Relaxed structures: Im-3m Ta(110) on F-43m InAs(110)

17 cells of Ta(110) on 5 of InAs(110), with [3-35] along [1-11]; the film is strained by +3.0% and −2.5% in the plane and −0.2% along its normal. The learned potential PET-MAD placed the film on the substrate, for up to three pairs of terminations. DFT then relaxed up to 6 Å on each side of the interface, with the rest of the substrate held and the rest of the film rigid, and the same atoms of each slab alone.

The interface (As55In55Ta85), relaxed in r2SCAN+rVV10:
195
Lattice="-8.6093 6.0877 0 -4.3047 -12.1754 0 0 0 48" pbc="T T F"
As -6.452 -10.453 7.388
As -10.756 -4.366 7.388
As -6.452 -4.366 7.388
As -2.147 -4.366 7.388
As -6.452 1.722 7.388
In -4.302 -11.742 8.12
In -8.607 -5.654 8.12
In -4.302 -5.654 8.12
In -8.607 0.433 8.12
In -4.302 0.433 8.12
In -6.447 -9.142 9.699
In -10.752 -3.054 9.699
In -6.447 -3.054 9.699
In -2.143 -3.054 9.699
In -6.447 3.034 9.699
As -8.6 -7.621 9.822
As -4.296 -7.621 9.822
As -8.6 -1.533 9.822
As -4.296 -1.533 9.822
As -8.6 4.554 9.822
As -6.453 -10.622 11.915
As -10.758 -4.535 11.915
As -6.453 -4.535 11.915
As -2.148 -4.535 11.915
As -6.453 1.553 11.915
In -4.301 -12.154 11.974
In -8.606 -6.067 11.974
In -4.301 -6.067 11.974
In -8.606 0.021 11.974
In -4.301 0.021 11.974
In -6.457 -9.132 14.091
As -8.609 -7.61 14.091
As -4.305 -7.61 14.091
In -10.762 -3.044 14.091
In -6.457 -3.044 14.091
In -2.152 -3.044 14.091
As -8.609 -1.522 14.091
As -4.305 -1.522 14.091
In -6.457 3.044 14.091
As -8.609 4.566 14.091
In -8.609 -6.088 16.243
In -4.305 -6.088 16.243
As -10.762 -4.566 16.243
As -6.457 -4.566 16.243
As -2.152 -4.566 16.243
In -8.609 0 16.243
In -4.305 0 16.243
In 0 0 16.243
As -6.457 1.522 16.243
As -2.152 1.522 16.243
In -6.457 -9.132 18.395
As -8.609 -7.61 18.395
As -4.305 -7.61 18.395
In -10.762 -3.044 18.395
In -6.457 -3.044 18.395
In -2.152 -3.044 18.395
As -8.609 -1.522 18.395
As -4.305 -1.522 18.395
In -6.457 3.044 18.395
As -8.609 4.566 18.395
In -8.609 -6.088 20.548
In -4.305 -6.088 20.548
As -10.762 -4.566 20.548
As -6.457 -4.566 20.548
As -2.152 -4.566 20.548
In -8.609 0 20.548
In -4.305 0 20.548
In 0 0 20.548
As -6.457 1.522 20.548
As -2.152 1.522 20.548
In -6.457 -9.132 22.7
As -8.609 -7.61 22.7
As -4.305 -7.61 22.7
In -10.762 -3.044 22.7
In -6.457 -3.044 22.7
In -2.152 -3.044 22.7
As -8.609 -1.522 22.7
As -4.305 -1.522 22.7
In -6.457 3.044 22.7
As -8.609 4.566 22.7
In -12.688 -5.895 24.7
In -8.8 -5.85 24.687
As -6.368 -10.658 24.842
As -2.184 -4.612 24.845
In -8.662 -0.046 24.848
In -4.22 0.068 24.754
As -6.474 1.424 24.813
In -4.341 -6.115 24.861
As -6.479 -4.574 24.882
As -10.763 -4.196 25.086
As -8.64 -7.621 26.652
As -8.595 4.558 26.724
As -4.187 -1.548 26.794
In -6.471 -9.102 26.944
In -6.472 -2.894 26.924
In -6.452 3.038 26.857
In -2.038 -3.141 27.009
As -8.78 -1.573 26.982
As -4.347 -7.518 27.111
In -10.892 -1.968 28.801
In -8.79 -6.727 29.043
In -7.879 -0.254 29.038
In -5.523 -6.261 29.071
In -4.224 -0.351 29.084
In -8.784 5.477 29.1
As -10.904 -4.875 29.448
As -6.25 2.184 29.406
As -6.992 -9.756 29.516
As -9.925 1.967 29.485
As -6.054 -2.932 29.618
Ta -6.16 -0.141 31.318
Ta -7.977 2 31.33
Ta -4.569 2.34 31.341
Ta -6.4 4.433 31.348
Ta -7.275 -7.381 31.38
Ta -1.149 -2.007 31.431
Ta -9.601 -0.458 31.389
Ta -2.668 0.243 31.376
Ta -5.417 -9.443 31.481
Ta -4.074 -6.994 31.535
Ta -9.133 -5.232 31.497
Ta -5.919 -4.83 31.468
Ta -2.822 -4.481 31.492
Ta -10.888 -3.018 31.46
Ta -7.812 -2.593 31.491
Ta -4.322 -2.221 31.488
Ta -12.427 -5.566 31.576
Ta -7.25 -9.654 33.715
Ta -9.044 -7.534 33.683
Ta -6.032 -2.455 33.719
Ta -7.794 -0.316 33.694
Ta -4.49 0.037 33.688
Ta -9.574 1.817 33.721
Ta -6.259 2.165 33.696
Ta -8.023 4.294 33.705
Ta -3.957 -9.295 33.791
Ta -5.767 -7.151 33.764
Ta -2.459 -6.77 33.779
Ta -10.781 -5.376 33.773
Ta -7.528 -4.989 33.752
Ta -4.269 -4.626 33.792
Ta -9.302 -2.84 33.771
Ta -2.719 -2.115 33.754
Ta -1.197 0.367 33.776
Ta -5.628 -9.467 36.056
Ta -7.4 -7.318 36.056
Ta -4.109 -6.96 36.056
Ta -12.465 -5.528 36.056
Ta -9.173 -5.17 36.056
Ta -5.881 -4.812 36.056
Ta -2.589 -4.454 36.056
Ta -10.945 -3.021 36.056
Ta -7.654 -2.663 36.056
Ta -4.362 -2.305 36.056
Ta -1.07 -1.947 36.056
Ta -9.426 -0.514 36.056
Ta -6.134 -0.156 36.056
Ta -2.842 0.202 36.056
Ta -7.907 1.992 36.056
Ta -4.615 2.35 36.056
Ta -6.387 4.499 36.056
Ta -7.274 -9.645 38.413
Ta -3.983 -9.287 38.413
Ta -9.047 -7.496 38.413
Ta -5.755 -7.138 38.413
Ta -2.463 -6.78 38.413
Ta -10.819 -5.348 38.413
Ta -7.528 -4.99 38.413
Ta -4.236 -4.632 38.413
Ta -9.3 -2.841 38.413
Ta -6.008 -2.483 38.413
Ta -2.716 -2.125 38.413
Ta -7.781 -0.334 38.413
Ta -4.489 0.024 38.413
Ta -1.197 0.382 38.413
Ta -9.553 1.814 38.413
Ta -6.262 2.172 38.413
Ta -8.034 4.321 38.413
Ta -5.632 -9.468 40.612
Ta -7.404 -7.32 40.612
Ta -4.112 -6.962 40.612
Ta -12.469 -5.529 40.612
Ta -9.177 -5.171 40.612
Ta -5.885 -4.813 40.612
Ta -2.593 -4.455 40.612
Ta -10.949 -3.023 40.612
Ta -7.657 -2.664 40.612
Ta -4.366 -2.306 40.612
Ta -1.074 -1.948 40.612
Ta -9.43 -0.516 40.612
Ta -6.138 -0.158 40.612
Ta -2.846 0.2 40.612
Ta -7.911 1.991 40.612
Ta -4.619 2.349 40.612
Ta -6.391 4.497 40.612

The strained slab of Im-3m Ta(110) alone (Ta85), relaxed in r2SCAN+rVV10:
85
Lattice="-8.6093 6.0877 0 -4.3047 -12.1754 0 0 0 22.4" pbc="T T F"
Ta -5.624 -9.466 6.649
Ta -7.397 -7.317 6.649
Ta -4.104 -6.959 6.649
Ta -12.461 -5.527 6.649
Ta -9.169 -5.169 6.649
Ta -5.877 -4.81 6.649
Ta -2.585 -4.452 6.649
Ta -10.942 -3.02 6.648
Ta -7.65 -2.662 6.648
Ta -4.358 -2.304 6.648
Ta -1.066 -1.946 6.649
Ta -9.422 -0.513 6.649
Ta -6.13 -0.154 6.649
Ta -2.838 0.204 6.649
Ta -7.903 1.993 6.649
Ta -4.612 2.351 6.649
Ta -6.383 4.5 6.649
Ta -7.27 -9.646 8.871
Ta -3.978 -9.288 8.871
Ta -9.043 -7.497 8.871
Ta -5.751 -7.139 8.871
Ta -2.459 -6.781 8.871
Ta -10.815 -5.349 8.871
Ta -7.524 -4.99 8.871
Ta -4.232 -4.632 8.871
Ta -9.296 -2.842 8.871
Ta -6.004 -2.484 8.871
Ta -2.712 -2.126 8.871
Ta -7.776 -0.335 8.871
Ta -4.485 0.023 8.871
Ta -1.193 0.381 8.871
Ta -9.549 1.814 8.871
Ta -6.257 2.172 8.871
Ta -8.03 4.32 8.871
Ta -5.624 -9.467 11.202
Ta -7.396 -7.319 11.202
Ta -4.104 -6.961 11.202
Ta -12.46 -5.528 11.202
Ta -9.169 -5.17 11.202
Ta -5.877 -4.812 11.202
Ta -2.585 -4.454 11.202
Ta -10.941 -3.022 11.202
Ta -7.649 -2.663 11.202
Ta -4.358 -2.305 11.202
Ta -1.066 -1.947 11.202
Ta -9.422 -0.515 11.202
Ta -6.13 -0.157 11.202
Ta -2.838 0.201 11.202
Ta -7.903 1.992 11.202
Ta -4.611 2.35 11.202
Ta -6.383 4.498 11.202
Ta -7.27 -9.645 13.559
Ta -3.978 -9.287 13.559
Ta -9.043 -7.497 13.559
Ta -5.751 -7.139 13.559
Ta -2.459 -6.781 13.559
Ta -10.815 -5.348 13.559
Ta -7.524 -4.99 13.559
Ta -4.232 -4.632 13.559
Ta -9.296 -2.841 13.559
Ta -6.004 -2.483 13.559
Ta -2.712 -2.125 13.559
Ta -7.777 -0.335 13.559
Ta -4.485 0.023 13.559
Ta -1.193 0.381 13.559
Ta -9.549 1.814 13.559
Ta -6.257 2.172 13.559
Ta -8.03 4.321 13.559
Ta -5.628 -9.469 15.758
Ta -7.4 -7.32 15.758
Ta -4.108 -6.962 15.758
Ta -12.464 -5.53 15.758
Ta -9.173 -5.172 15.758
Ta -5.881 -4.813 15.758
Ta -2.589 -4.455 15.758
Ta -10.945 -3.023 15.758
Ta -7.653 -2.665 15.758
Ta -4.362 -2.307 15.758
Ta -1.07 -1.949 15.758
Ta -9.426 -0.516 15.758
Ta -6.134 -0.158 15.758
Ta -2.842 0.2 15.758
Ta -7.907 1.99 15.758
Ta -4.615 2.349 15.758
Ta -6.387 4.497 15.758
